Relaxed structures from a DFT study of MeNH2 adsorbed on bare RuAl(110)

They can include metastable forms and reference structures, such as a clean host or a free molecule. Learned potentials proposed many of the starting structures, and made any amorphous part.

A slab (Al32CH5NRu32), relaxed in r2SCAN+rVV10 with the first 32 atoms held:
71
Lattice="11.9071 0 0 -5.9535 8.4196 0 0 0 23" pbc="T T F"
Al 1.488 0 5
Al 4.465 0 5
Al 7.442 0 5
Al 10.419 0 5
Ru 0 2.105 5
Ru 2.977 2.105 5
Ru 5.954 2.105 5
Ru 8.93 2.105 5
Al -1.488 4.21 5
Al 1.488 4.21 5
Al 4.465 4.21 5
Al 7.442 4.21 5
Ru -2.977 6.315 5
Ru 0 6.315 5
Ru 2.977 6.315 5
Ru 5.954 6.315 5
Ru 0 0 7.105
Ru 2.977 0 7.105
Ru 5.954 0 7.105
Ru 8.93 0 7.105
Al -1.488 2.105 7.105
Al 1.488 2.105 7.105
Al 4.465 2.105 7.105
Al 7.442 2.105 7.105
Ru -2.977 4.21 7.105
Ru 0 4.21 7.105
Ru 2.977 4.21 7.105
Ru 5.954 4.21 7.105
Al -4.465 6.315 7.105
Al -1.488 6.315 7.105
Al 1.488 6.315 7.105
Al 4.465 6.315 7.105
Al 4.458 0.003 9.186
Al 7.448 0.004 9.187
Ru 0 2.099 9.19
Ru 2.973 2.113 9.192
Ru 5.952 2.111 9.194
Ru 8.935 2.114 9.191
Al -1.474 4.21 9.189
Al 1.474 4.21 9.187
Al 4.482 4.21 9.216
Al 7.425 4.21 9.213
Ru -2.972 6.306 9.19
Ru 0 6.32 9.191
Ru 2.973 6.306 9.191
Ru 5.953 6.309 9.195
Al -4.458 8.416 9.187
Al 4.458 8.416 9.187
Ru 2.979 0.001 11.297
Ru 5.948 0.006 11.275
Ru 8.932 0.001 11.291
Al -1.48 2.097 11.288
Al 1.482 2.095 11.287
Al 4.461 2.117 11.271
Al 7.443 2.105 11.261
Ru -2.949 4.207 11.267
Ru 0.004 4.21 11.309
Ru 2.942 4.211 11.268
Al -4.455 6.311 11.264
Al -1.483 6.319 11.287
Al 1.481 6.327 11.288
Al 4.457 6.307 11.267
Ru 5.955 8.412 11.274
Ru 5.962 4.21 11.442
N 5.949 4.268 13.665
H 5.062 3.859 13.938
H 5.882 5.254 13.894
H 7.993 4.084 14.107
H 7.068 2.588 14.245
C 7.046 3.659 14.442
H 6.923 3.83 15.515

A slab (Al32CH5NRu32), relaxed in r2SCAN+rVV10 with the first 32 atoms held:
71
Lattice="11.9071 0 0 -5.9535 8.4196 0 0 0 23" pbc="T T F"
Al 1.488 0 5
Al 4.465 0 5
Al 7.442 0 5
Al 10.419 0 5
Ru 0 2.105 5
Ru 2.977 2.105 5
Ru 5.954 2.105 5
Ru 8.93 2.105 5
Al -1.488 4.21 5
Al 1.488 4.21 5
Al 4.465 4.21 5
Al 7.442 4.21 5
Ru -2.977 6.315 5
Ru 0 6.315 5
Ru 2.977 6.315 5
Ru 5.954 6.315 5
Ru 0 0 7.105
Ru 2.977 0 7.105
Ru 5.954 0 7.105
Ru 8.93 0 7.105
Al -1.488 2.105 7.105
Al 1.488 2.105 7.105
Al 4.465 2.105 7.105
Al 7.442 2.105 7.105
Ru -2.977 4.21 7.105
Ru 0 4.21 7.105
Ru 2.977 4.21 7.105
Ru 5.954 4.21 7.105
Al -4.465 6.315 7.105
Al -1.488 6.315 7.105
Al 1.488 6.315 7.105
Al 4.465 6.315 7.105
Al 1.481 0.002 9.186
Al 4.471 0.003 9.187
Ru -0.003 2.112 9.192
Ru 2.975 2.11 9.194
Ru 5.958 2.113 9.191
Ru 8.931 2.098 9.19
Al -1.503 4.209 9.186
Al 1.505 4.209 9.216
Al 4.448 4.21 9.213
Al 7.456 4.209 9.189
Ru -2.977 6.319 9.19
Ru -0.004 6.306 9.191
Ru 2.977 6.309 9.195
Ru 5.958 6.306 9.19
Al 1.481 8.416 9.187
Al 4.473 8.416 9.187
Ru 0.002 0 11.298
Ru 2.971 0.005 11.275
Ru 5.954 0 11.291
Al 1.483 2.117 11.271
Al 4.468 2.105 11.261
Al 7.451 2.094 11.287
Al 10.412 2.094 11.287
Ru -2.974 4.208 11.309
Ru -0.037 4.21 11.266
Ru 5.983 4.205 11.269
Al -4.46 6.318 11.287
Al -1.497 6.326 11.288
Al 1.481 6.306 11.269
Al 4.476 6.307 11.264
Ru 2.979 8.409 11.274
Ru 2.984 4.208 11.442
N 2.946 4.261 13.663
H 1.997 4.006 13.918
H 3.041 5.244 13.898
H 3.777 2.417 14.228
H 4.921 3.761 14.167
C 3.909 3.474 14.457
H 3.775 3.635 15.531

A slab (Al32CH5NRu32), relaxed in r2SCAN+rVV10 with the first 32 atoms held:
71
Lattice="11.9071 0 0 -5.9535 8.4196 0 0 0 23" pbc="T T F"
Al 1.488 0 5
Al 4.465 0 5
Al 7.442 0 5
Al 10.419 0 5
Ru 0 2.105 5
Ru 2.977 2.105 5
Ru 5.954 2.105 5
Ru 8.93 2.105 5
Al -1.488 4.21 5
Al 1.488 4.21 5
Al 4.465 4.21 5
Al 7.442 4.21 5
Ru -2.977 6.315 5
Ru 0 6.315 5
Ru 2.977 6.315 5
Ru 5.954 6.315 5
Ru 0 0 7.105
Ru 2.977 0 7.105
Ru 5.954 0 7.105
Ru 8.93 0 7.105
Al -1.488 2.105 7.105
Al 1.488 2.105 7.105
Al 4.465 2.105 7.105
Al 7.442 2.105 7.105
Ru -2.977 4.21 7.105
Ru 0 4.21 7.105
Ru 2.977 4.21 7.105
Ru 5.954 4.21 7.105
Al -4.465 6.315 7.105
Al -1.488 6.315 7.105
Al 1.488 6.315 7.105
Al 4.465 6.315 7.105
Al 1.481 0.005 9.187
Al 4.472 0.005 9.187
Ru -0.003 2.114 9.191
Ru 2.976 2.111 9.195
Ru 5.958 2.115 9.191
Ru 8.93 2.1 9.19
Al -1.504 4.211 9.186
Al 1.506 4.211 9.218
Al 4.449 4.212 9.212
Al 7.457 4.211 9.187
Ru -2.977 6.322 9.19
Ru -0.004 6.307 9.191
Ru 2.977 6.311 9.195
Ru 5.959 6.308 9.19
Al 1.481 8.417 9.187
Al 4.473 8.418 9.187
Ru 0.002 0.003 11.299
Ru 2.971 0.009 11.275
Ru 5.953 0.001 11.292
Al 1.48 2.121 11.27
Al 4.47 2.109 11.264
Al 7.45 2.096 11.287
Al 10.411 2.096 11.286
Ru -2.977 4.21 11.309
Ru -0.04 4.214 11.265
Ru 5.983 4.208 11.267
Al -4.46 6.322 11.287
Al -1.499 6.329 11.288
Al 1.482 6.307 11.269
Al 4.476 6.308 11.264
Ru 2.979 8.412 11.274
Ru 2.981 4.209 11.446
N 2.915 4.258 13.667
H 1.927 4.184 13.889
H 3.189 5.202 13.918
H 3.371 2.284 14.216
H 4.742 3.395 14.231
C 3.685 3.294 14.477
H 3.537 3.459 15.548

A slab (Al32CH5NRu32), relaxed in r2SCAN+rVV10 with the first 32 atoms held:
71
Lattice="11.9071 0 0 -5.9535 8.4196 0 0 0 23" pbc="T T F"
Al 1.488 0 5
Al 4.465 0 5
Al 7.442 0 5
Al 10.419 0 5
Ru 0 2.105 5
Ru 2.977 2.105 5
Ru 5.954 2.105 5
Ru 8.93 2.105 5
Al -1.488 4.21 5
Al 1.488 4.21 5
Al 4.465 4.21 5
Al 7.442 4.21 5
Ru -2.977 6.315 5
Ru 0 6.315 5
Ru 2.977 6.315 5
Ru 5.954 6.315 5
Ru 0 0 7.105
Ru 2.977 0 7.105
Ru 5.954 0 7.105
Ru 8.93 0 7.105
Al -1.488 2.105 7.105
Al 1.488 2.105 7.105
Al 4.465 2.105 7.105
Al 7.442 2.105 7.105
Ru -2.977 4.21 7.105
Ru 0 4.21 7.105
Ru 2.977 4.21 7.105
Ru 5.954 4.21 7.105
Al -4.465 6.315 7.105
Al -1.488 6.315 7.105
Al 1.488 6.315 7.105
Al 4.465 6.315 7.105
Al 1.482 0.004 9.186
Al 4.472 0.003 9.187
Ru -0.004 2.113 9.189
Ru 2.978 2.111 9.194
Ru 5.957 2.113 9.193
Ru 8.931 2.099 9.19
Al -1.503 4.21 9.189
Al 1.506 4.21 9.213
Al 4.449 4.211 9.216
Al 7.456 4.209 9.187
Ru -2.977 6.32 9.191
Ru -0.005 6.306 9.192
Ru 2.977 6.31 9.195
Ru 5.958 6.307 9.189
Al 1.481 8.416 9.188
Al 4.473 8.416 9.186
Ru -0.001 0.001 11.296
Ru 2.973 0.006 11.274
Ru 5.951 0.002 11.293
Al 1.484 2.112 11.258
Al 4.466 2.112 11.274
Al 7.452 2.091 11.289
Al 10.414 2.101 11.286
Ru -0.028 4.214 11.267
Ru 5.989 4.204 11.268
Ru 8.927 4.209 11.308
Al -4.461 6.322 11.286
Al -1.497 6.324 11.29
Al 1.481 6.316 11.268
Al 4.477 6.302 11.263
Ru 2.985 8.411 11.274
Ru 2.969 4.211 11.442
N 2.989 4.264 13.665
H 3.884 3.868 13.934
H 3.042 5.25 13.897
H 0.951 4.048 14.117
H 1.899 2.565 14.243
C 1.906 3.635 14.445
H 2.032 3.803 15.518

A slab (Al32CH5NRu32), relaxed in rev-vdW-DF2 with the first 32 atoms held:
71
Lattice="11.9714 0 0 -5.9857 8.465 0 0 0 23.1242" pbc="T T F"
Al 1.496 0 5.027
Al 4.489 0 5.027
Al 7.482 0 5.027
Al 10.475 0 5.027
Ru 0 2.116 5.027
Ru 2.993 2.116 5.027
Ru 5.986 2.116 5.027
Ru 8.978 2.116 5.027
Al -1.496 4.233 5.027
Al 1.496 4.233 5.027
Al 4.489 4.233 5.027
Al 7.482 4.233 5.027
Ru -2.993 6.349 5.027
Ru 0 6.349 5.027
Ru 2.993 6.349 5.027
Ru 5.986 6.349 5.027
Ru 0 0 7.143
Ru 2.993 0 7.143
Ru 5.986 0 7.143
Ru 8.978 0 7.143
Al -1.496 2.116 7.143
Al 1.496 2.116 7.143
Al 4.489 2.116 7.143
Al 7.482 2.116 7.143
Ru -2.993 4.233 7.143
Ru 0 4.233 7.143
Ru 2.993 4.233 7.143
Ru 5.986 4.233 7.143
Al -4.489 6.349 7.143
Al -1.496 6.349 7.143
Al 1.496 6.349 7.143
Al 4.489 6.349 7.143
Al 4.482 0.004 9.229
Al 7.488 0.004 9.23
Ru 0 2.112 9.239
Ru 2.989 2.125 9.24
Ru 5.984 2.123 9.243
Ru 8.984 2.126 9.239
Al -1.484 4.233 9.229
Al 1.483 4.233 9.227
Ru -2.988 6.341 9.239
Ru 2.989 6.341 9.239
Ru 5.986 6.343 9.243
Ru 0 6.354 9.24
Al -4.482 8.463 9.23
Al 4.483 8.462 9.229
Al 4.509 4.233 9.263
Al 7.464 4.233 9.259
Ru 2.995 0.002 11.339
Ru 5.981 0.006 11.317
Ru 8.979 0.001 11.333
Al 4.484 2.128 11.349
Al 7.486 2.118 11.34
Ru -2.962 4.231 11.314
Ru 0.002 4.233 11.345
Ru 2.951 4.233 11.312
Al -4.48 6.344 11.345
Al 4.481 6.341 11.345
Ru 5.986 8.457 11.317
Al -1.489 2.107 11.371
Al 1.489 2.105 11.371
Al -1.491 6.356 11.371
Al 1.489 6.362 11.371
Ru 5.991 4.232 11.485
N 5.916 4.285 13.718
H 4.935 4.1 13.947
H 6.082 5.266 13.964
H 6.594 2.368 14.289
H 7.844 3.633 14.275
C 6.798 3.419 14.534
H 6.642 3.581 15.613

A slab (Al32CH5NRu32), relaxed in vdW-DF2 with the first 32 atoms held:
71
Lattice="12.2309 0 0 -6.1155 8.6486 0 0 0 23.6256" pbc="T T F"
Al 1.528 0 5.136
Al 4.586 0 5.136
Al 7.644 0 5.136
Al 10.702 0 5.136
Ru 0 2.162 5.136
Ru 3.058 2.162 5.136
Ru 6.116 2.162 5.136
Ru 9.173 2.162 5.136
Al -1.529 4.324 5.136
Al 1.529 4.324 5.136
Al 4.586 4.324 5.136
Al 7.644 4.324 5.136
Ru -3.058 6.487 5.136
Ru 0 6.487 5.136
Ru 3.058 6.487 5.136
Ru 6.116 6.487 5.136
Ru 0 0 7.298
Ru 3.058 0 7.298
Ru 6.116 0 7.298
Ru 9.173 0 7.298
Al -1.528 2.162 7.298
Al 1.529 2.162 7.298
Al 4.586 2.162 7.298
Al 7.644 2.162 7.298
Ru -3.058 4.324 7.298
Ru 0 4.324 7.298
Ru 3.058 4.324 7.298
Ru 6.116 4.324 7.298
Al -4.586 6.487 7.298
Al -1.528 6.487 7.298
Al 1.529 6.487 7.298
Al 4.586 6.487 7.298
Al 4.58 0.003 9.428
Al 7.65 0.004 9.429
Ru 0 2.158 9.436
Ru 3.055 2.171 9.437
Ru 6.114 2.172 9.441
Ru 9.178 2.171 9.436
Al -1.516 4.324 9.428
Al 1.516 4.324 9.427
Ru -3.054 6.478 9.435
Ru 0 6.491 9.437
Ru 3.054 6.478 9.435
Ru 6.116 6.478 9.441
Al -4.579 8.646 9.429
Al 4.58 8.645 9.428
Al 4.61 4.324 9.467
Al 7.622 4.324 9.462
Ru 3.06 0.001 11.589
Ru 6.111 0.003 11.568
Ru 9.174 0.001 11.582
Al -1.522 2.153 11.611
Al 1.522 2.151 11.611
Al 4.583 2.171 11.588
Al 7.647 2.162 11.578
Ru -3.027 4.323 11.562
Ru 0.002 4.324 11.594
Ru 3.02 4.324 11.563
Al -4.577 6.484 11.583
Al -1.524 6.493 11.612
Al 1.523 6.499 11.613
Al 4.578 6.481 11.581
Ru 6.116 8.642 11.568
Ru 6.122 4.322 11.748
N 6.045 4.413 14.087
H 5.1 4.12 14.328
H 6.095 5.405 14.315
H 6.946 2.602 14.718
H 8.038 3.992 14.665
C 7.034 3.666 14.932
H 6.863 3.838 15.998

A slab (Al32CH5NRu32), relaxed in RPBE with the first 32 atoms held:
71
Lattice="12.0857 0 0 -6.0428 8.5458 0 0 0 23.345" pbc="T T F"
Al 1.51 0 5.075
Al 4.532 0 5.075
Al 7.554 0 5.075
Al 10.575 0 5.075
Ru 0 2.137 5.075
Ru 3.022 2.137 5.075
Ru 6.043 2.137 5.075
Ru 9.064 2.137 5.075
Al -1.51 4.273 5.075
Al 1.51 4.273 5.075
Al 4.532 4.273 5.075
Al 7.554 4.273 5.075
Ru -3.022 6.41 5.075
Ru 0 6.41 5.075
Ru 3.022 6.41 5.075
Ru 6.043 6.41 5.075
Ru 0 0 7.212
Ru 3.022 0 7.212
Ru 6.043 0 7.212
Ru 9.064 0 7.212
Al -1.51 2.137 7.212
Al 1.51 2.137 7.212
Al 4.532 2.137 7.212
Al 7.554 2.137 7.212
Ru -3.022 4.273 7.212
Ru 0 4.273 7.212
Ru 3.022 4.273 7.212
Ru 6.043 4.273 7.212
Al -4.532 6.41 7.212
Al -1.51 6.41 7.212
Al 1.51 6.41 7.212
Al 4.532 6.41 7.212
Al 4.523 0.003 9.323
Al 7.562 0.003 9.324
Ru 0 2.129 9.32
Ru 3.019 2.146 9.323
Ru 6.042 2.14 9.328
Ru 9.068 2.147 9.323
Al -1.495 4.272 9.323
Al 1.494 4.273 9.321
Ru -3.018 6.399 9.322
Ru 0 6.416 9.321
Ru 3.018 6.399 9.322
Ru 6.043 6.405 9.327
Al -4.523 8.543 9.324
Al 4.524 8.543 9.324
Al 4.557 4.272 9.36
Al 7.53 4.273 9.355
Ru 6.038 0.004 11.43
Al 4.527 2.149 11.438
Al 7.556 2.139 11.435
Ru -2.992 4.27 11.424
Ru 2.981 4.274 11.422
Al -4.525 6.402 11.433
Al 4.527 6.4 11.434
Ru 3.022 8.545 11.449
Ru 6.044 8.538 11.431
Ru 3.023 0 11.455
Al -1.503 2.127 11.454
Al 1.504 2.126 11.454
Ru 0.001 4.272 11.464
Al -1.506 6.414 11.454
Al 1.502 6.421 11.455
Ru 6.048 4.269 11.626
N 5.943 4.361 13.914
H 4.947 4.255 14.112
H 6.171 5.33 14.14
H 6.463 2.414 14.569
H 7.795 3.589 14.593
C 6.727 3.453 14.798
H 6.529 3.653 15.863
